Relaxed surfaces of Rb2Re2Ba3Mo3O20 (I-4)

Miller indices refer to the conventional cell with roughly a = 5.7 Å, c = 33.6 Å. A slab's termination, or an adsorbate's site, needn't be the most stable one. Unless it was free, the lattice is the bulk crystal's, which may come from another functional.

A (001) slab (3 Ba, 3 Mo, 20 O, 2 Rb and 2 Re atoms), relaxed in r2SCAN:
30
Lattice="5.6768 0 0 0 5.6768 0 0 0 30.4966" pbc="T T F"
O 3.44 1.59 7.925
O 2.237 4.086 7.925
Rb 0 0 8.814
Re 2.838 2.838 8.941
O 1.525 2.198 9.888
O 4.151 3.479 9.888
O 4.092 0.733 11.11
O 1.585 4.944 11.11
Mo 2.838 0 12.113
Ba 0 2.838 12.123
O 2.104 1.3 13.087
O 3.572 4.377 13.087
O 4.97 1.295 14.264
O 0.707 4.381 14.264
Mo 0 0 15.248
Ba 2.838 2.838 15.248
O 1.295 0.707 16.233
O 4.381 4.97 16.233
O 4.377 2.104 17.41
O 1.3 3.572 17.41
Ba 2.838 0 18.374
Mo 0 2.838 18.384
O 0.733 1.585 19.386
O 4.944 4.092 19.386
O 3.479 1.525 20.609
O 2.198 4.151 20.609
Re 2.838 2.838 21.555
Rb 0 0 21.683
O 1.59 2.237 22.572
O 4.086 3.44 22.572

A (114) slab (9 Ba, 9 Mo, 60 O, 6 Rb and 6 Re atoms), relaxed in r2SCAN with the first 34 atoms held:
90
Lattice="8.0282 0 0 4.0141 18.3956 0 0 0 27.8387" pbc="T T F"
O 7.615 0.264 11.815
O 2.613 4.954 12.065
O 4.375 7.143 12.107
O 6.365 12.665 12.451
O 3.611 11.254 12.665
O 5.415 4.602 12.791
Re 4.014 5.629 12.841
Rb 8.028 5.81 12.929
O 6.61 15.941 12.922
O 8.442 18.146 12.875
Mo 2.007 1.944 13.284
Ba 6.021 1.925 13.275
O 8.621 2.995 13.412
O 9.447 15.58 13.666
Ba 4.014 16.644 13.722
Mo 8.028 16.644 13.722
O 6.707 8.483 13.825
O 8.431 10.725 13.756
O 3.421 2.695 14.03
O 1.623 0.436 14.153
Mo 6.021 12.948 14.16
Ba 10.035 12.967 14.169
O 4.581 13.996 14.242
O 3.654 5.99 14.484
O 9.349 8.168 14.473
Rb 4.014 9.082 14.516
Re 8.028 9.263 14.604
O 7.461 13.66 14.933
O 5.678 11.43 14.996
O 10.419 18.336 15.173
O 7.615 16.908 15.427
O 6.627 3.202 15.677
O 8.389 5.391 15.719
O 10.379 10.913 16.063
O 5.992 3.264 8.081
O 6.697 6.935 8.437
O 8.633 8.943 8.394
O 1.453 6.286 8.825
O 10.419 14.255 8.986
Re 8.198 7.444 9.109
O 0.522 1.508 9.33
Rb 4.109 7.55 9.261
O 10.714 17.739 9.318
Mo 5.816 3.706 9.722
Ba 1.771 3.728 9.808
O 4.394 4.786 9.835
O 5.538 17.312 10.022
Mo 0.081 0.001 10.117
O 2.845 10.216 10.164
O 4.548 12.465 10.191
Ba 8.181 18.303 10.203
O 7.339 4.445 10.335
O 8.53 15.721 10.549
O 5.397 2.212 10.65
Mo 10.019 14.68 10.589
Ba 5.945 14.764 10.657
O 8.039 7.743 10.806
Rb 8.153 10.809 10.842
O 5.451 9.916 10.955
Re 4.118 11.006 11.016
O 3.454 15.392 11.376
O 9.59 13.186 11.452
O 2.401 1.685 11.569
O 7.609 9.495 16.276
O 4.66 16.415 16.434
O 1.378 2.895 16.513
Re 7.985 3.909 16.496
O 10.71 14.229 16.51
Rb 4.046 3.986 16.594
Ba 1.94 0.28 16.783
O 5.807 6.476 16.789
Mo 5.974 0.174 16.896
O 4.523 1.205 17.036
Ba 8.238 14.842 17.238
O 4.564 8.946 17.331
O 5.616 13.857 17.308
Mo 4.154 14.919 17.289
O 7.4 0.887 17.644
Ba 5.959 11.333 17.676
O 9.594 17.035 17.66
Mo 10.024 11.205 17.779
O 8.57 12.294 17.913
Re 4.959 7.383 17.985
O 7.566 4.315 18.108
Rb 8.719 7.205 18.145
O 3.526 6.503 18.404
O 3.474 11.848 18.499
O 9.624 9.708 18.565
O 3.812 15.325 18.906
O 6.004 7.607 19.334

A (103) slab (9 Ba, 9 Mo, 60 O, 6 Rb and 6 Re atoms), relaxed in r2SCAN with the first 33 atoms held:
90
Lattice="5.6768 0 0 -2.8384 18.6133 0 0 0 30.3741" pbc="T T F"
Rb 2.838 16.564 12.328
O 1.189 0.748 13.003
Ba 0 5.457 12.998
O 4.134 7.677 13.341
Ba 2.838 12.292 13.322
O 4.971 2.788 13.382
O 2.128 9.691 13.72
O 1.276 14.569 13.7
O 2.081 3.818 13.949
Re 0 1.364 14.084
O 4.488 0.126 14.211
O -0.679 16.558 14.18
O -0.747 10.733 14.261
Mo 2.838 8.225 14.422
O 1.543 7.027 14.605
Re 0 15.087 14.76
O -1.276 13.923 14.955
O 4.128 5.351 15.296
Mo 2.838 4.139 15.512
O 1.243 12.249 15.641
O 0.706 1.621 15.651
Mo 0 11.013 15.856
O 3.549 8.506 16.023
O 3.595 2.681 16.16
O 0.679 15.47 16.294
Rb 0 18.5 16.516
O 1.548 4.668 16.624
O 0.747 9.553 16.556
Ba 0 6.927 16.946
O -1.243 11.556 16.987
Rb 2.838 13.967 17.376
Ba 0 2.86 18.046
O -1.649 16.764 18.051
O 1.369 3.406 8.013
Ba -0.056 7.925 8.217
O 3.911 9.946 8.192
O 1.087 16.723 8.213
O -0.632 5.386 8.26
O 2.283 0.367 8.576
O 2.235 12.206 8.633
Ba 2.809 14.652 8.631
O 2.143 6.559 8.917
Re 0.078 3.958 8.978
O 4.589 2.701 9.075
Mo 2.81 10.697 9.336
O -0.641 13.409 9.26
Re 0.046 17.576 9.323
O 1.402 9.618 9.558
O -1.323 16.565 9.739
O 4.18 7.922 10.365
Mo 2.834 6.747 10.523
O 0.679 4.266 10.593
O 1.306 14.826 10.714
O 0.895 18.059 10.746
O 3.576 11.009 10.914
Mo 0.013 13.615 10.879
O 3.524 5.261 11.153
Rb 2.855 2.46 11.303
O 1.524 7.294 11.601
O 0.721 12.141 11.576
O -1.298 14.169 11.931
Ba -0.002 9.523 11.958
O 4.154 5.102 18.379
Ba 2.849 9.715 18.351
O 4.94 0.177 18.476
O 2.142 7.143 18.712
O 1.246 12.098 18.965
Re 2.8 17.338 19.124
O 1.965 1.348 19.188
O 1.595 16.099 19.173
O -0.802 8.213 19.316
Mo 2.838 5.668 19.43
O 1.531 4.461 19.581
O -0.742 13.975 19.654
Re -0.011 12.477 20.095
O -1.273 11.292 20.156
O 4.285 2.713 20.371
O 1.376 9.594 20.609
Mo 2.851 1.665 20.694
O -2.249 17.5 20.722
Mo 0.079 8.392 20.865
O 3.54 5.87 21.02
O 3.415 0.152 21.354
O 0.762 6.864 21.42
Rb 0.057 16.163 21.476
Ba 0.046 4.416 21.712
O 0.66 12.706 21.679
O 1.833 2.479 21.892
O -0.928 9.017 22.148
Rb 2.769 10.735 22.544

A (112) slab (9 Ba, 9 Mo, 60 O, 6 Rb and 6 Re atoms), relaxed in r2SCAN with the first 42 atoms held:
90
Lattice="8.0282 0 0 0 17.0312 0 0 0 29.5168" pbc="T T F"
O 2.613 5.256 12.274
O 2.391 1.962 12.474
O 4.581 14.553 12.484
Ba 2.007 13.533 12.631
Mo 6.021 13.512 12.626
O 0.403 11.254 12.702
Re 4.014 6.08 12.889
Rb 0 6.275 12.936
O 7.615 0.62 13.024
O 5.415 5.066 13.058
O 6.707 9.077 13.245
O 7.461 14.372 13.23
Rb 4.014 9.81 13.794
Re 0 10.005 13.841
O 5.678 12.206 13.765
O 1.321 8.907 13.946
O 0.593 3.627 14.006
Mo 2.007 2.573 14.104
Ba 6.021 2.552 14.099
O 4.428 0.342 14.169
O 3.654 6.781 14.418
O 3.421 3.465 14.674
O 2.596 15.228 14.682
O 2.351 11.927 14.917
O 1.623 1.283 15.273
Ba 0 16.085 15.316
Mo 4.014 16.085 15.316
O 7.625 10.594 15.426
O 5.432 15.033 15.486
O 0.36 6.458 15.752
O 6.627 4.31 16.175
O 6.405 1.016 16.375
O 0.567 13.607 16.385
Mo 2.007 12.566 16.527
Ba 6.021 12.587 16.532
O 4.417 10.308 16.603
Re 0 5.134 16.79
Rb 4.014 5.329 16.837
O 3.601 16.705 16.925
O 1.401 4.12 16.959
O 2.693 8.131 17.146
O 3.447 13.426 17.131
O 6.739 6.191 7.937
O 0.382 8.413 7.99
O 5.923 2.56 8.739
Re 7.956 6.994 8.849
Rb 4.098 7.009 8.946
O 1.347 5.992 9.088
O 4.224 9.993 9.136
O 1.767 11.458 9.167
Rb 7.082 10.491 9.865
O 4.319 4.48 10.04
Re 2.846 10.474 10.074
Mo 5.759 3.429 10.202
O 0.504 1.285 10.33
Ba 1.717 3.565 10.341
O 7.249 7.526 10.337
O 7.259 4.342 10.582
O 2.005 9.059 10.583
O 6.684 16.205 10.788
O 6.384 12.814 11.082
Mo 0.071 17.012 11.425
O 5.381 2.24 11.504
O 3.364 11.379 11.471
Ba 4.145 16.958 11.527
O 1.52 15.938 11.55
O 4.393 7.388 11.838
O 1.629 11.288 17.693
Rb 7.999 8.829 17.763
Re 3.988 9.086 17.771
Ba 1.977 1.686 17.881
O 4.548 2.682 17.908
Mo 5.991 1.638 18.001
O 5.293 7.974 17.958
O 0.651 16.447 18.019
O 7.654 5.84 18.303
O 7.432 2.484 18.564
O 6.742 14.297 18.556
O 6.22 10.909 18.7
O 5.584 0.315 19.087
Ba 4.276 15.098 19.115
Mo 0.169 15.162 19.172
O 3.466 9.71 19.302
O 1.654 14.165 19.444
Mo 6.004 11.571 20.348
Ba 2.081 11.805 20.317
O 4.617 12.765 20.326
O 7.816 15.893 20.662
O 7.585 12.194 20.872
O 5.556 10.299 21.402

A (116) slab (12 Ba, 12 Mo, 80 O, 8 Rb and 8 Re atoms), relaxed in r2SCAN with the first 52 atoms held:
120
Lattice="8.0282 0 0 0 20.4686 0 0 0 29.7071" pbc="T T F"
O 1.321 18.292 12.393
O 0.413 7.927 12.58
Rb 4.014 19.185 12.596
O 6.627 13.192 12.702
Re 0 19.347 12.714
Ba 2.007 2.601 12.941
Mo 6.021 2.583 12.928
O 1.418 5.262 12.906
Mo 0 6.299 13.149
Ba 4.014 6.299 13.149
O 0.36 15.339 13.129
O 4.581 3.601 13.193
Ba 2.007 9.997 13.358
Mo 6.021 10.015 13.371
O 1.401 12.718 13.354
O 5.678 0.942 13.483
Re 0 13.719 13.584
O 4.607 11.026 13.681
Rb 4.014 13.882 13.702
O 7.461 3.149 13.814
O 5.637 8.376 13.959
O 7.435 10.621 14.237
O 2.351 0.245 14.442
O 7.625 19.287 14.404
O 7.615 6.259 14.874
O 2.391 7.709 14.876
O 2.693 16.355 15.056
O 7.668 13.785 15.265
O 4.417 18.575 15.384
O 2.596 3.387 15.483
O 5.335 15.931 15.639
O 4.428 5.566 15.826
Rb 0 16.823 15.842
O 2.613 10.83 15.948
Re 4.014 16.986 15.96
Mo 2.007 0.222 16.174
Ba 6.021 0.239 16.187
O 5.432 2.9 16.152
O 0.567 1.239 16.439
Ba 0 3.937 16.395
Mo 4.014 3.937 16.395
O 4.375 12.978 16.375
Ba 6.021 7.636 16.604
Mo 2.007 7.653 16.616
O 5.415 10.356 16.6
O 1.664 19.049 16.729
Re 4.014 11.358 16.83
O 0.593 8.664 16.927
Rb 0 11.52 16.948
O 3.447 0.787 17.06
O 1.623 6.014 17.205
O 3.421 8.26 17.483
O 2.328 4.81 8.077
O 2.735 0.722 8.445
O 1.979 12.221 8.485
O 4.526 2.857 8.91
O 5.397 0.211 9.138
O 2.668 8.154 9.076
Rb 0.045 1.169 9.324
Re 4.06 1.259 9.402
O 4.525 10.284 9.418
O 2.62 15.734 9.484
O 5.533 7.614 9.615
Mo 1.961 4.948 9.738
Ba 5.926 4.99 9.811
O 5.42 15.076 9.78
O 4.516 17.746 9.806
O 0.478 5.983 9.897
Mo 4.1 8.662 9.942
Ba 0.124 8.572 9.979
Mo 1.8 12.372 10.179
Re 4.109 16.142 10.249
O 1.518 3.331 10.328
Ba 5.772 12.383 10.27
Rb 0.04 16.205 10.408
O 0.366 13.4 10.475
O 3.439 5.499 10.623
O 1.404 10.735 10.835
O 3.315 13.007 10.913
O 3.587 1.185 11.08
O 6.388 2.629 11.201
O 6.424 10.072 11.635
O 3.676 8.617 11.679
O 6.725 18.714 11.784
O 3.934 16.142 11.971
O 0.403 0.463 12.126
O 6.602 5.745 12.249
O 3.576 16.909 17.643
O 6.237 18.365 17.594
O 1.767 13.799 17.742
O 3.577 3.9 18.114
O 6.38 5.362 18.066
O 3.684 11.4 18.523
O 0.567 16.21 18.57
O 6.677 1.061 18.7
O 0.611 3.237 19.026
Re 0.865 14.55 19.007
O 6.648 8.544 19.139
Rb 4.598 14.35 19.057
O 7.403 13.696 19.199
Ba 1.943 18.481 19.34
O 1.583 0.569 19.431
Mo 5.967 18.335 19.356
Ba 4.199 1.551 19.52
Mo 0.114 1.608 19.595
O 0.437 10.624 19.675
O 4.531 19.381 19.742
Mo 5.947 5.274 19.807
Ba 1.915 5.405 19.762
O 5.589 16.722 19.875
O 4.504 6.273 20.135
O 1.34 8.014 20.132
O 7.465 18.842 20.138
Rb 4.034 9.045 20.222
Re 7.96 9.057 20.166
O 5.562 3.631 20.298
O 1.832 14.534 20.431
O 7.365 5.842 20.677
O 7.789 1.711 21.257
O 7.346 9.191 21.754

A (102) slab (12 Ba, 12 Mo, 80 O, 8 Rb and 8 Re atoms), relaxed in r2SCAN with the first 53 atoms held:
120
Lattice="5.6768 0 0 0 34.9956 0 0 0 29.329" pbc="T T F"
O 4.114 4.331 12.211
O 2.159 6.368 12.399
O 4.128 13.859 12.434
O 3.549 17.085 12.699
Mo 2.838 12.691 12.823
Ba 2.838 30.209 12.83
O 1.295 32.456 12.85
O 4.966 34.503 12.934
O 0.747 18.198 13.075
Re 2.838 4.997 13.185
O 4.434 20.243 13.213
O 2.092 0.616 13.32
O 0.706 10.219 13.324
Rb 2.838 22.685 13.25
O 1.562 3.873 13.546
O 4.027 25.55 13.515
O 2.133 27.624 13.596
O 3.595 11.341 13.675
O 1.548 13.374 13.847
Ba 0 15.656 13.84
Mo 0 33.154 13.84
O 4.92 28.725 14.008
O 4.382 31.995 14.194
Rb 2.838 8.627 14.43
O 4.081 2.315 14.466
Re 2.838 26.315 14.496
O 3.518 5.597 14.648
O 1.649 25.109 14.8
Mo 2.838 1.123 14.857
Ba 2.838 18.601 14.85
O 1.276 20.908 14.896
O 4.998 22.945 15.084
O 1.29 30.436 15.119
O 0.711 33.662 15.384
Ba 0 11.79 15.515
O 4.134 14.037 15.535
Mo 0 29.268 15.508
O 2.128 16.084 15.619
O 3.585 34.775 15.76
O 1.595 1.824 15.898
Rb 0 4.266 15.935
Re 0 21.574 15.87
O 4.93 17.193 16.005
O 3.544 26.796 16.009
O 1.189 7.131 16.2
O 4.401 20.45 16.231
O 4.971 9.205 16.28
O 0.757 27.918 16.359
Mo 2.838 14.735 16.525
O 4.387 29.951 16.532
Ba 2.838 32.233 16.525
O 2.081 10.306 16.693
O 1.543 13.576 16.879
O 2.135 2.079 8.266
O 5.157 30.405 8.803
O 3.989 4.042 9.193
O 1.147 22.447 9.216
O 5.235 24.779 9.314
Mo 2.849 2.8 9.645
Ba 2.828 20.312 9.865
O 1.112 32.468 9.904
Rb 0.082 5.903 10.222
O 4.006 15.675 10.166
O 2.244 17.91 10.237
Re 0.086 23.412 10.198
Mo 0.034 31.112 10.253
Ba 5.651 13.579 10.395
O 3.643 1.457 10.621
O 5.039 19.196 10.63
O 1.539 3.516 10.663
O 4.362 22.474 10.656
O 1.266 9.007 10.824
O 5.02 11.066 10.904
Ba 2.889 33.969 11.087
Mo 2.838 16.528 11.16
O 0.83 29.802 11.211
O 4.258 31.718 11.171
O 2.097 12.239 11.288
O 1.459 15.433 11.475
O 0.907 24.025 11.587
Rb 0.052 27.126 11.599
Re 0.046 9.731 11.782
O 1.328 20.771 11.884
O 4.541 8.506 12.046
Ba 5.645 2.091 12.179
Mo 0.044 19.574 12.214
O 1.4 18.81 17.097
Rb 0.014 25.108 17.067
Re 5.645 7.873 17.17
O 0.67 22.155 17.35
Ba 5.643 0.285 17.372
O 4.443 6.651 17.422
Mo 0.093 17.66 17.524
O 4.269 11.94 17.812
O 4.167 2.501 17.897
O 1.947 4.3 18.052
O 3.557 15.155 18.063
O 4.957 32.816 18.092
Mo 2.871 10.856 18.193
Ba 2.826 28.54 18.222
O 1.368 30.731 18.214
O 0.726 16.244 18.369
O 4.695 18.515 18.591
O 0.627 8.285 18.707
Rb 2.845 20.505 18.731
O 3.448 23.811 18.694
Re 2.766 2.996 18.823
O 1.703 1.639 19.037
Ba 0.048 13.808 18.964
O 3.471 9.46 19.05
Mo 5.628 31.448 19.095
O 1.754 11.757 19.224
O 1.66 25.979 19.167
O 4.356 26.399 19.388
O 4.408 30.224 19.436
Rb 2.843 6.919 19.677
Re 3.129 25.201 19.681
O 3.286 3.58 20.346
O 0.525 32.117 20.551
O 3.054 24.761 21.328

A (118) slab (12 Ba, 12 Mo, 80 O, 8 Rb and 8 Re atoms), relaxed in r2SCAN with the first 60 atoms held:
120
Lattice="8.0282 0 0 4.0141 23.0598 0 0 0 30.1514" pbc="T T F"
O 6.61 3.078 12.31
O 6.405 7.443 12.317
Mo 10.035 22.907 12.548
Ba 6.021 22.923 12.563
O 1.418 2.502 12.904
O 9.692 21.205 12.867
O 4.581 0.817 12.954
O 8.442 5.187 12.956
Ba 4.014 3.495 13.29
Mo 8.028 3.495 13.29
O 7.461 0.282 13.505
O 3.611 18.973 13.48
O 3.654 13.404 13.558
O 6.707 15.977 13.712
O 6.365 20.379 13.718
O 6.627 10.382 13.818
Ba 2.007 7.127 14.018
Mo 6.021 7.142 14.032
O 9.349 15.475 14.23
O 8.431 18.129 14.349
O 5.637 5.437 14.385
O 9.429 9.821 14.396
O 4.607 8.1 14.483
O 8.389 12.448 14.543
Rb 4.014 16.33 14.557
Re 8.028 16.474 14.697
Re 8.028 10.78 14.765
Rb 4.014 10.925 14.905
O 7.615 3.212 14.992
O 7.435 7.621 14.976
O 2.596 0.283 15.191
O 2.391 4.648 15.199
Mo 6.021 20.112 15.43
Ba 10.035 20.128 15.444
O 5.678 18.41 15.748
O 4.428 2.392 15.837
O 4.581 21.082 15.835
O 9.447 22.767 15.785
Mo 4.014 0.7 16.172
Ba 8.028 0.7 16.172
O 7.668 10.609 16.439
O 7.625 16.178 16.361
O 7.461 20.547 16.387
O 2.693 13.182 16.593
O 10.379 17.584 16.599
O 2.613 7.587 16.699
Mo 2.007 4.347 16.914
Ba 6.021 4.332 16.899
O 5.335 12.68 17.111
O 4.417 15.334 17.231
O 1.623 2.642 17.266
O 5.415 7.026 17.278
O 8.621 5.305 17.364
O 4.375 9.653 17.424
Rb 8.028 13.535 17.438
Re 4.014 7.985 17.647
Re 4.014 13.679 17.578
Rb 8.028 8.13 17.787
O 3.601 0.417 17.873
O 3.421 4.826 17.857
O 6.686 21.711 7.857
O 2.374 2.699 8.055
O 4.626 0.588 8.532
O 9.285 20.918 8.497
Rb 3.986 21.917 8.816
Re 8.041 22.053 8.858
O 2.661 5.888 9.516
O 1.954 9.986 9.491
Mo 1.957 2.609 9.708
Ba 5.917 2.645 9.789
O 8.502 3.621 9.984
O 5.521 5.274 9.977
O 1.498 0.929 10.053
O 4.518 7.953 10.148
Mo 4.092 6.274 10.443
Ba 8.142 6.173 10.469
O 7.573 21.826 10.522
O 3.429 3.011 10.681
O 6.384 0.128 10.843
O 10.823 18.76 10.795
O 2.579 13.343 10.937
Mo 1.767 9.912 11.189
Ba 5.74 9.92 11.304
O 5.356 12.66 11.375
O 5.448 18.273 11.448
O 4.469 20.904 11.463
O 9.407 8.201 11.622
O 8.359 10.891 11.616
Rb 8.11 19.218 11.64
O 4.412 15.295 11.701
Re 4.084 19.243 11.824
Re 3.991 13.642 11.878
O 3.276 10.445 12.009
Rb 8.031 13.682 11.982
O 3.665 5.989 12.157
O 6.382 1.875 18.024
O 10.686 20.589 18.064
Ba 5.838 17.488 18.236
Mo 9.956 17.263 18.295
O 9.565 15.576 18.496
O 5.572 19.997 18.718
O 4.629 22.709 18.675
O 8.498 18.25 18.756
Ba 8.209 20.925 18.935
Mo 4.117 21.025 19.027
O 3.714 13.442 19.244
O 3.372 17.64 19.235
O 3.626 7.762 19.307
O 6.626 4.825 19.536
Mo 5.948 1.534 19.733
Ba 1.918 1.693 19.713
O 9.582 22.895 19.975
O 4.505 2.473 20.207
O 8.365 6.87 20.355
O 1.328 4.24 20.45
Re 7.921 5.231 20.627
O 7.368 1.97 20.675
Rb 4.024 5.239 20.681
O 3.77 20.905 20.688
O 7.306 5.126 22.216
